Relaxed surfaces of Nb6N7 (R-3)

Miller indices refer to the conventional cell with roughly a = 8.1 Å, c = 7.5 Å. A slab's termination, or an adsorbate's site, needn't be the most stable one. Unless it was free, the lattice is the bulk crystal's, which may come from another functional.

A (3-2-12) slab (35 N and 30 Nb atoms), relaxed in PBEsol:
65
Lattice="6.8562 0 0 -1.3279 9.5661 0 0 0 23.6444" pbc="T T F"
N 0.031 0.063 7.289
N 0.015 6.744 7.323
N 5.578 2.76 7.438
N 1.306 4.083 7.437
N 4.092 5.565 7.36
N 2.805 1.265 7.461
N 2.765 8.219 7.459
Nb 5.986 4.77 7.625
Nb 2.089 5.959 7.563
Nb 0.642 8.831 7.642
Nb 4.875 0.765 7.66
Nb 0.82 2.052 7.67
Nb 4.88 7.604 7.674
Nb 2.754 1.415 9.591
Nb 5.427 2.685 9.607
Nb 1.507 4.107 9.616
Nb 4.087 5.499 9.612
N 2.087 6.165 9.644
Nb 0.125 6.908 9.616
N 4.86 7.597 9.626
N 0.661 8.959 9.629
N 4.833 0.652 9.69
N 0.665 2.062 9.689
N 3.468 3.423 9.725
N -0.643 4.784 9.696
Nb 2.752 8.204 9.694
Nb 4.775 7.489 11.657
Nb 0.683 8.785 11.705
N 2.764 1.374 11.822
Nb 0.622 2.018 11.789
N 5.511 2.789 11.816
N 1.437 4.062 11.804
N 0.025 6.824 11.783
N 2.764 8.253 11.841
N -1.311 9.526 11.828
Nb 4.907 0.731 11.855
Nb 3.517 3.53 11.939
N 4.176 5.491 11.861
Nb -0.575 4.826 11.987
N 4.843 7.531 13.949
N 0.732 8.891 13.92
Nb 0.101 0.064 14.037
N 4.863 0.686 13.956
N 0.695 2.096 13.955
N 3.54 3.355 14.015
Nb 1.449 4.111 13.951
N 6.196 4.718 14.019
Nb 4.076 5.406 14.028
N 2.113 6.15 14.001
Nb 0.113 6.816 14.032
Nb 2.693 8.207 14.028
Nb 2.775 1.333 14.054
Nb 4.708 0.696 15.975
Nb 0.653 1.983 15.985
Nb 3.559 3.483 16.002
Nb 6.177 4.711 15.971
Nb 5.071 7.545 16.019
Nb 2.112 6.356 16.082
N 2.723 1.483 16.184
N 1.435 4.096 16.186
N 2.894 8.232 16.207
N 5.478 9.554 16.207
N 4.185 5.57 16.321
N 0.108 6.75 16.284
N 5.497 2.685 16.355

A (02-21) slab (28 N and 24 Nb atoms), relaxed in PBEsol:
52
Lattice="6.8562 0 0 -2.1002 6.5266 0 0 0 27.1043" pbc="T T F"
N 2.545 5.639 7.503
N 2.631 1.575 7.84
Nb 2.488 3.68 7.929
N 0.579 3.778 8.223
Nb 0.706 6.094 8.252
N -1.438 6.003 8.733
Nb 0.668 1.644 8.771
N 5.42 1.766 9.078
Nb 5.611 3.86 9.19
Nb 3.347 6.214 9.363
N 3.422 3.971 9.643
Nb 3.439 1.777 9.89
N 1.357 6.089 10.145
N 1.391 1.937 10.608
Nb -0.656 6.254 10.889
N -0.679 4.068 11.051
Nb 6.216 1.844 11.262
N 4.128 6.306 11.495
Nb 4.055 4.257 11.67
N 4.118 2.031 12.012
Nb 2.061 6.308 12.092
N 2.019 4.233 12.475
Nb 1.922 2.112 12.628
N 0.04 6.484 12.912
Nb -0.138 4.321 13.006
N -0.008 2.125 13.346
N 4.764 4.402 13.758
Nb 4.894 2.206 14.099
N 4.716 0.043 14.192
Nb 2.834 4.415 14.477
N 2.737 2.294 14.629
Nb 2.695 0.219 15.012
N 0.638 4.496 15.092
Nb 0.701 2.269 15.435
N 0.628 0.22 15.61
Nb -1.46 4.683 15.843
N 5.435 2.459 16.054
Nb 5.413 0.272 16.215
N 3.365 4.589 16.497
N 3.399 0.437 16.959
Nb 1.317 4.75 17.215
N 1.334 2.556 17.461
Nb 1.409 0.312 17.741
Nb -0.855 2.666 17.915
N -0.664 4.76 18.026
Nb 4.088 4.882 18.333
N 6.194 0.524 18.372
Nb 4.05 0.433 18.852
N 4.177 2.748 18.882
Nb 2.268 2.846 19.176
N 2.125 4.951 19.264
N 2.211 0.888 19.602
